Relaxed structures: amorphous Al61La27Nb12 oxide

A learned potential made each cell by melting and quenching, and DFT then relaxed it at 0 K.

A cell of the glass, with its volume free (Al23La10Nb5O62), relaxed in r2SCAN+rVV10:
100
Lattice="10.818 0 0 0 10.818 0 0 0 10.818" pbc="T T T"
Al 6.314 4.431 0.023
O 1.998 4.337 0.115
O 1.605 9.691 0.1
O 6.022 7.731 0.291
Al 0.529 3.367 0.388
La 7.572 9.747 0.45
O 3.197 7.366 0.734
O 9.166 0.818 0.794
Al 9.05 4.679 0.9
O 4.266 9.997 1.124
O 5.336 5.305 1.234
Al 2.803 9.001 1.208
O 7.454 3.955 1.25
La 3.605 3.004 1.353
Al 4.806 7.019 1.36
La 0.477 0.278 1.738
O 6.169 1.099 1.72
O 8.929 6.195 1.687
O 1.391 2.425 1.757
O 10.162 3.643 1.768
O 0.859 6.547 2.09
O 6.655 9.445 2.629
Al 6.522 4.708 2.703
O 1.85 9.219 2.663
Nb 5.096 0.077 2.91
La 8.178 1.713 2.851
Al 10.134 6.255 2.901
O 3.638 1.188 2.972
O 4.806 7.583 3.018
Al 0.529 3.423 3.132
O 4.983 3.92 3.312
Al 1.36 7.697 3.348
O 9.635 10.222 3.282
O 6.896 6.205 3.593
O 2.22 3.874 3.669
Al 6.541 7.998 3.654
O 10.537 1.982 3.76
O 7.615 3.77 3.782
O 10.313 4.853 4.014
O 10.472 7.574 4.065
O 4.242 9.743 4.345
O 6.262 0.968 4.408
O 2.513 7.061 4.475
Al 4.005 7.996 4.735
Nb 3.751 3.856 4.76
O 7.938 8.568 4.798
Al 8.802 4.436 4.883
Nb 9.739 9.336 4.893
Al 6.461 5.921 5.323
O 5.682 7.546 5.351
Al 10.383 1.953 5.522
O 0.784 9.237 5.491
O 4.087 2.234 5.615
O 9.758 0.356 5.738
O 5.168 4.867 5.811
O 9.135 3.089 5.891
La 2.525 10.788 5.852
O 1.226 2.157 5.996
O 7.992 5.523 6.045
Nb 5.863 1.334 6.272
O 2.717 4.668 6.253
La 1.211 6.837 6.549
O 3.357 8.354 6.543
O 4.868 10.764 6.836
La 6.736 8.987 6.926
O 7.43 0.501 6.963
Al 1.498 3.566 6.975
O 9.189 9.201 7.025
O 0.278 4.75 7.232
Al 9.166 0.273 7.44
O 5.934 2.628 7.728
O 9.835 1.822 8.037
La 8.986 4.207 8.086
La 4.312 4.592 8.118
O 1.755 0.271 8.188
O 5.375 7.166 8.238
Al 3.779 7.867 8.176
O 2.45 3.075 8.357
O 2.76 6.467 8.543
O 9.703 6.639 8.509
O 0.816 8.447 8.549
Nb 9.64 8.405 8.934
O 7.59 8.359 9.062
Al 1.931 1.671 9.239
O 3.616 9.316 9.22
Al 1.839 9.688 9.198
O 9.153 10.536 9.179
Al 6.319 1.984 9.389
O 6.954 5.391 9.555
Al 6.517 7.087 9.577
O 7.962 2.447 9.732
O 5.929 0.3 9.767
Al 9.453 1.391 9.821
O 0.416 1.859 10.226
O 5.263 3.218 10.192
O 10.127 4.503 10.311
Al 4.318 10.661 10.27
O 3.222 1.215 10.353
La 1.15 6.415 10.513
O 9.749 8.467 10.764

A cell of the glass, with its volume free (Al23La11Nb4O61), relaxed in r2SCAN+rVV10:
99
Lattice="10.9205 0 0 0 10.9205 0 0 0 10.9205" pbc="T T T"
O 6.593 10.637 0.085
O 2.261 6.542 0.312
O 8.186 2.108 0.363
La 1.526 4.218 0.531
O 7.45 5.83 0.497
O 2.525 1.992 0.613
O 5.064 1.982 0.724
O 8.124 8.473 0.671
Al 6.71 1.3 0.901
Al 5.666 5.612 0.865
La 0.304 7.857 0.873
La 0.229 0.706 1.029
O 5.115 7.323 1.25
La 8.844 4.108 1.352
O 3.947 4.934 1.404
Al 3.391 7.033 1.622
O 10.711 5.586 1.654
O 2.569 8.68 1.69
O 10.865 2.78 1.846
Al 3.581 1.428 1.945
O 4.233 10.637 1.985
O 10.484 9.742 2.163
La 6.473 9.26 2.261
O 6.293 4.756 2.37
O 7.091 0.771 2.572
O 1.952 0.617 2.718
Al 2.784 9.985 2.879
Al 3.527 4.647 3.127
O 3.797 2.651 3.242
O 1.718 4.588 3.306
O 3.354 6.537 3.315
Al 0.269 5.725 3.382
O 0.261 7.458 3.424
O 8.139 3.313 3.53
Al 10.133 8.837 3.637
O 8.434 8.379 3.724
Al 7.689 1.542 4.07
Nb 6.672 4.358 4.086
La 0.532 2.623 4.174
O 2.405 9.436 4.537
O 4.677 4.742 4.572
O 10.18 4.937 4.61
O 4.704 0.159 4.728
O 9.402 1.484 4.695
Al 4.562 1.859 4.669
O 5.936 8.54 4.692
O 6.237 2.489 4.774
O 7.368 5.882 4.902
Al 7.49 7.649 4.987
O 10.493 9.85 5.081
O 7.517 10.911 5.221
La 3.532 7.447 5.304
Al 5.939 10.179 5.491
Al 1.261 10.353 5.517
O 1.367 1.146 5.649
Al 9.235 0.057 5.707
O 3.754 2.557 6.048
Al 4.159 4.213 6.155
Al 9.659 4.64 6.291
O 1.374 7.162 6.416
O 7.958 8.018 6.634
O 0.349 3.891 6.712
O 2.869 5.161 6.735
Al 1.157 5.483 7.038
O 5.088 7.019 7.113
O 5.463 4.45 7.228
O 5.685 9.827 7.198
O 8.334 3.967 7.295
O 1.39 10.066 7.299
O 9.534 0.248 7.423
O 9.97 6.024 7.422
La 2.198 2.039 7.705
Al 1.317 8.304 7.717
Al 9.048 7.538 7.99
Nb 6.202 8.218 7.957
O 10.532 8.548 8.175
Nb 6.703 4.547 8.524
O 7.565 6.389 8.697
O 2.703 8.181 8.733
O 1.169 5.563 8.838
Nb 10.838 10.466 8.789
La 8.942 2.168 8.976
O 0.414 1.348 9.135
Al 10.379 5.467 9.135
La 3.56 6.031 9.081
O 7.958 8.684 9.063
O 6.757 2.868 9.185
O 3.643 0.852 9.262
O 3.14 3.579 9.467
O 5.343 8.213 9.571
O 10.011 4.017 9.999
O 5.533 5.154 9.989
O 9.734 6.859 9.968
O 9.403 10.733 10.101
O 1.034 9.867 10.245
Al 3.872 2.234 10.337
La 3.633 9.726 10.292
Al 8.021 7.108 10.415
Al 7.981 9.784 10.433

A cell of the glass, with its volume free (Al23La10Nb5O62), relaxed in r2SCAN+rVV10:
100
Lattice="10.862 0 0 0 10.862 0 0 0 10.862" pbc="T T T"
Nb 0.599 7.421 0.227
Al 5.403 7.793 0.19
O 10.831 2.246 0.42
La 3.022 2.597 0.37
O 5.165 3.622 0.436
O 7.051 8.421 0.363
O 10.834 5.644 0.579
O 8.379 0.188 0.753
O 8.901 3.968 0.798
O 4.54 0.209 1.148
O 2.333 6.676 1.106
O 1.668 0.57 1.397
O 0.002 8.25 1.727
O 5.013 7.613 1.877
O 6.617 5.309 2.049
Al 0.586 1.906 2.055
Al 3.161 10.667 2.076
O 8.866 6.289 2.214
O 7.078 2.786 2.289
Al 5.549 3.898 2.314
O 1.615 3.327 2.359
Al 8.131 4.414 2.372
O 4.165 2.651 2.535
O 2.787 8.998 2.462
Nb 3.305 7.115 2.614
O 3.879 5.105 2.883
O 10.376 1.025 3.069
La 7.22 7.597 3.074
La 10.83 5.923 3.2
La 8.086 0.658 3.424
La 0.621 9.834 3.515
O 2.78 0.499 3.654
Nb 3.07 3.565 3.795
O 9.054 4.253 3.872
O 8.849 9.407 3.942
O 2.085 6.748 4.025
O 6.062 9.579 4.112
O 5.855 4.08 4.325
O 4.887 7.092 4.503
O 10.79 8.08 4.801
O 1.539 3.171 4.872
O 4.057 2.184 4.975
Al 5.106 5.468 5.186
O 2.996 9.24 5.201
O 7.017 1.442 5.305
Al 5.753 2.588 5.284
O 7.919 6.524 5.278
Al 8.85 5.025 5.438
Nb 4.891 8.937 5.356
Nb 3.088 0.52 5.498
O 3.615 4.617 5.597
Al 9.466 9.038 5.668
O 1.227 0.199 5.827
O 10.604 5.298 5.768
O 9.45 10.84 6.145
Al 0.692 3.881 6.207
O 4.768 10.785 6.212
La 1.475 7.493 6.386
O 5.954 5.715 6.747
O 8.063 8.76 6.724
Al 10.788 0.837 6.83
O 8.204 4.048 6.792
Al 7.11 7.186 6.813
O 10.521 2.603 6.859
O 5.623 8.261 6.904
O 5.423 3.074 6.982
Al 3.575 3.486 7.11
O 2.885 1.745 7.187
O 10.514 8.474 7.241
La 7.265 0.133 7.299
O 1.877 4.395 7.389
Al 6.609 4.281 7.494
O 2.659 9.55 7.922
Al 9.25 3.173 7.976
Al 2.371 0.402 8.297
O 8.029 6.859 8.309
Al 9.156 8.266 8.327
O 0.619 0.598 8.466
O 8.417 1.776 8.607
O 3.893 4.285 8.843
Al 2.253 5.055 8.969
O 2.209 6.828 8.984
O 6.773 4.18 9.221
O 9.782 4.251 9.21
O 8.672 9.769 9.183
Al 2.774 8.501 9.302
O 3.36 0.766 9.678
O 6.253 0.045 9.77
Al 5.242 4.702 9.925
O 10.013 7.668 9.88
O 1.547 4.086 10.205
O 5.563 6.336 10.204
O 4.298 8.866 10.159
Al 4.623 10.623 10.346
O 1.504 9.035 10.401
La 8.236 6.035 10.502
Al 7.556 9.937 10.528
La 10.616 10.829 10.49
Al 10.638 3.964 10.732
La 7.399 2.292 10.81

A cell of the glass, with its volume free (Al24La10Nb4O61), relaxed in r2SCAN+rVV10:
99
Lattice="10.6185 0 0 0 10.6185 0 0 0 10.6185" pbc="T T T"
Al 4.274 1.924 0.018
Al 4.179 6.705 0.027
O 5.767 2.821 0.098
Al 6.383 4.572 0.108
La 8.661 10.164 0.111
O 0.561 10.428 0.262
O 4.17 0.233 0.407
O 3.77 5.042 0.77
O 0.581 7.157 0.9
Al 2.482 3.887 0.958
Nb 9.325 6.708 1.292
O 3.439 2.493 1.429
O 9.896 4.849 1.428
O 8.617 1.91 1.63
O 3.774 7.287 1.7
O 7.108 10.165 1.723
O 6.705 4.711 1.839
La 1.805 0.841 1.909
La 4.964 9.274 2.049
O 9.429 8.499 2.06
La 6.268 2.301 2.43
O 0.43 2.595 2.542
O 1.961 4.662 2.469
Al 3.435 5.736 2.486
Al 0.173 4.334 2.961
O 8.378 6.413 3.002
Al 6.672 5.878 3.242
O 2.765 9.749 3.153
O 10.283 0.087 3.347
Nb 9.431 1.764 3.34
La 0.857 8.325 3.397
O 6.025 7.622 3.497
O 4.915 5.411 3.605
O 5.329 0.28 3.855
O 0.222 5.932 3.857
La 7.95 9.271 3.887
O 2.77 6.702 4.01
O 7.736 1.221 4.14
O 2.722 1.553 4.087
O 9.3 3.67 4.062
Al 4.495 7.176 4.412
O 5.715 2.935 4.626
Al 9.181 6.127 4.64
Al 1.792 5.502 4.947
O 9.595 7.88 4.956
Nb 3.488 10.577 4.971
Al 2.363 2.874 5.141
O 0.92 3.89 5.067
O 7.332 5.722 5.098
Al 6.132 1.262 5.196
O 4.134 8.755 5.19
O 3.28 4.335 5.271
Al 5.048 4.503 5.36
O 10.144 1.675 5.755
Al 9.911 3.471 5.913
O 1.85 9.958 5.929
O 4.861 6.397 5.954
O 7.162 8.678 6.111
O 4.612 0.85 6.172
O 9.525 5.309 6.306
O 1.353 6.405 6.433
Al 0.731 0.576 6.645
O 7.161 0.642 6.613
O 2.11 1.947 6.589
Al 6.3 7.201 6.58
O 8.294 3.102 6.757
Al 7.648 4.831 6.76
O 5.933 4.24 6.9
O 9.803 10.264 7.028
Al 8.831 1.202 7.091
La 3.056 7.891 7.323
La 9.489 7.969 7.342
Al 0.65 5.186 7.567
Al 6.641 9.71 7.574
O 0.099 3.482 7.731
O 7.416 6.415 7.73
O 2.346 4.506 7.944
O 5.46 8.191 7.881
La 6.312 2.426 8.298
O 0.976 0.949 8.438
Nb 2.059 2.765 8.38
O 5.785 0.112 8.778
O 7.755 8.911 8.807
O 8.576 1.393 8.906
O 0.669 8.528 8.857
O 2.998 9.711 8.888
O 3.775 2.247 9.005
O 0.039 5.962 9.002
Al 6.673 7.416 9.328
Al 1.324 10.097 9.339
O 2.809 6.94 9.549
O 7.638 4.135 9.567
Al 4.577 9.815 9.6
Al 1.09 7.092 9.846
O 5.685 5.993 9.955
La 9.608 3.278 10.051
O 1.481 3.175 10.306
O 5.255 8.361 10.387
O 8.093 7.098 10.603

A cell of the glass, with its volume free (Al23La10Nb5O62), relaxed in r2SCAN+rVV10:
100
Lattice="11.0844 0 0 0 11.0844 0 0 0 11.0844" pbc="T T T"
La 3.031 8.712 0.001
O 5.594 3.205 0.11
O 8.954 7.458 0.142
Al 0.067 9.844 0.367
O 2.337 1.935 0.592
O 4.386 6.719 0.713
La 4.605 1.149 0.925
Al 8.273 8.948 0.874
Al 9.557 2.304 0.957
O 8.503 3.891 0.972
O 1.424 5.636 1.059
Al 6.769 3.679 1.323
O 1.498 10.311 1.294
O 9.745 9.833 1.378
Al 1.494 0.989 1.782
O 10.895 1.251 1.795
O 7.07 8.288 1.929
O 6.379 5.249 2.02
O 6.033 10.825 2.011
O 3.937 9.467 2.108
O 8.614 1.368 2.181
Al 4.898 6.136 2.266
La 8.576 6.076 2.325
O 6.316 2.49 2.509
Al 5.652 9.145 2.645
Al 9.765 0.041 2.7
Nb 1.571 6.241 2.848
O 1.843 8.063 2.808
Al 7.157 0.728 2.913
O 3.502 5.216 2.89
Al 2.41 9.804 3.024
O 2.646 0.626 3.058
O 10.836 6.119 3.25
O 5.057 7.462 3.447
O 8.275 10.442 3.464
O 10.886 10.584 3.949
O 8.322 3.955 4.128
Al 6.752 2.993 4.262
O 8.634 7.442 4.272
O 6.519 1.218 4.486
Al 8.032 9.07 4.48
O 6.207 9.33 4.485
O 2.967 2.715 4.564
O 5.436 4.081 4.711
O 1.96 5.755 4.734
Nb 3.565 4.425 4.752
O 2.449 10.091 4.845
Al 2.643 0.908 4.893
Al 10.729 0.342 5.442
Nb 5.194 7.912 5.426
O 9.364 1.457 5.472
O 10.931 4.218 5.474
O 1.078 1.286 5.623
La 10.391 6.604 5.593
O 4.534 6.165 5.686
Nb 9.29 3.415 5.83
O 8.561 9.566 6.068
O 7.267 2.968 6.177
Al 2.152 9.329 6.407
La 7.178 0.683 6.506
O 3.521 0.886 6.542
O 3.79 8.558 6.489
O 1.111 7.912 6.568
O 3.15 4.36 6.667
O 6.526 7.557 6.663
O 8.802 5.155 6.784
La 6.446 5.003 6.889
La 1.356 2.987 7.102
O 10.912 10.572 7.095
La 2.803 6.498 7.416
Al 9.477 9.631 7.515
O 10.081 2.846 7.61
O 5.512 10.585 7.912
O 2.235 10.101 8.062
O 8.451 10.819 8.325
Nb 3.927 0.382 8.35
O 9.463 8.205 8.506
Al 0.759 10.972 8.579
O 7.023 3.717 8.779
La 6.748 8.794 8.849
O 4.574 2.045 8.932
O 1.541 1.393 8.983
O 4.803 5.046 9.03
La 9.225 3.914 9.448
O 4.842 7.817 9.405
Al 5.463 3.473 9.494
O 1.778 4.021 9.487
O 10.815 5.884 9.664
O 2.575 6.562 9.796
Al 8.863 0.106 9.979
Al 10.217 7.497 9.961
O 10.683 10.759 9.956
Al 4.331 6.293 10.122
O 3.878 10.752 10.196
Al 1.351 2.564 10.363
Al 1.291 5.462 10.391
O 8.723 1.694 10.544
O 0.531 8.383 10.642
O 7.753 9.975 10.65
O 10.876 3.053 10.988

A cell of the glass, with its volume free (Al23La11Nb4O61), relaxed in r2SCAN+rVV10:
99
Lattice="10.7349 0 0 0 10.7349 0 0 0 10.7349" pbc="T T T"
O 6.53 0.668 0.071
Al 5.091 7.06 0.057
Al 6.956 9.389 0.058
La 9.141 6.414 0.211
O 9.653 1.635 0.312
O 4.979 5.339 0.396
O 1.827 5.704 0.489
O 6.893 7.495 0.519
O 1.789 3.114 0.568
O 8.552 10.023 0.565
O 4.441 2.473 0.739
Al 8.046 1.117 0.899
Nb 0.787 1.493 0.853
O 7.701 3.04 0.885
O 0.184 10.291 1.054
O 3.85 7.562 1.341
Al 4.415 4.069 1.413
La 4.235 10.242 1.359
O 1.277 8.044 1.785
O 10.504 5.713 2.034
O 6.448 9.409 2.04
O 2.152 0.694 2.05
Nb 1.079 4.385 2.052
Al 9.44 9.782 2.128
Al 7.276 4.091 2.329
O 7.715 5.804 2.322
Al 7.056 7.606 2.346
O 0.162 2.625 2.358
Al 1.317 9.802 2.407
O 8.777 8.182 2.527
O 8.286 0.651 2.619
O 2.985 4.254 2.562
Al 2.725 7.59 2.671
O 5.581 3.975 2.788
O 5.221 0.655 3.264
O 2.828 9.231 3.282
Al 6.778 10.66 3.254
O 10.66 10.258 3.476
O 5.923 7.419 3.743
O 8.047 3.588 3.865
O 0.636 4.473 4.032
O 2.591 6.472 3.976
La 3.44 1.722 4.148
La 9.531 6.305 4.161
La 4.789 5.598 4.324
La 9.706 1.725 4.368
O 7.253 10.298 4.871
Al 1.737 5.368 5.067
O 9.867 8.292 5.095
O 1.102 1.567 5.331
O 3.252 10.633 5.337
La 4.853 9.068 5.413
Al 7.456 3.91 5.49
O 2.709 3.954 5.689
Al 8.589 9.302 5.652
La 1.094 9.77 5.799
O 5.783 4.222 6.056
O 8.247 5.322 6.12
O 0.702 6.248 6.115
O 5.016 1.741 6.235
O 8.188 2.523 6.264
O 3.945 7.006 6.338
O 9.324 0.001 6.437
Al 1.544 2.794 6.457
O 7.401 8.39 6.499
Nb 4.644 3.227 7.293
O 0.126 3.314 7.342
La 7.059 0.591 7.389
Al 9.172 2.971 7.644
Al 0.239 7.041 7.617
O 0.182 8.769 7.638
O 2.729 2.302 7.732
O 5.303 9.323 7.748
Al 8.082 5.715 7.852
Al 3.448 6.461 7.91
O 2.642 9.974 7.921
O 3.716 4.734 8.138
Al 6.728 8.258 8.07
O 9.577 6.41 8.427
O 6.744 6.597 8.545
O 1.712 6.565 8.578
Al 2.613 0.786 8.694
O 5.719 2.584 8.68
O 8.273 4.125 8.676
O 8.763 1.714 8.815
Al 4.003 9.356 9.043
O 7.661 9.406 9.058
La 1.462 4.233 9.312
La 10.067 10.095 9.3
O 3.88 7.379 9.352
O 4.125 0.552 9.572
O 1.179 1.163 9.663
Al 5.276 1.753 10.193
Al 8.845 3.123 10.171
O 0.111 7.932 10.253
O 5.265 9.02 10.351
O 2.591 9.321 10.441
O 10.16 4.246 10.499
Nb 1.901 7.56 10.583
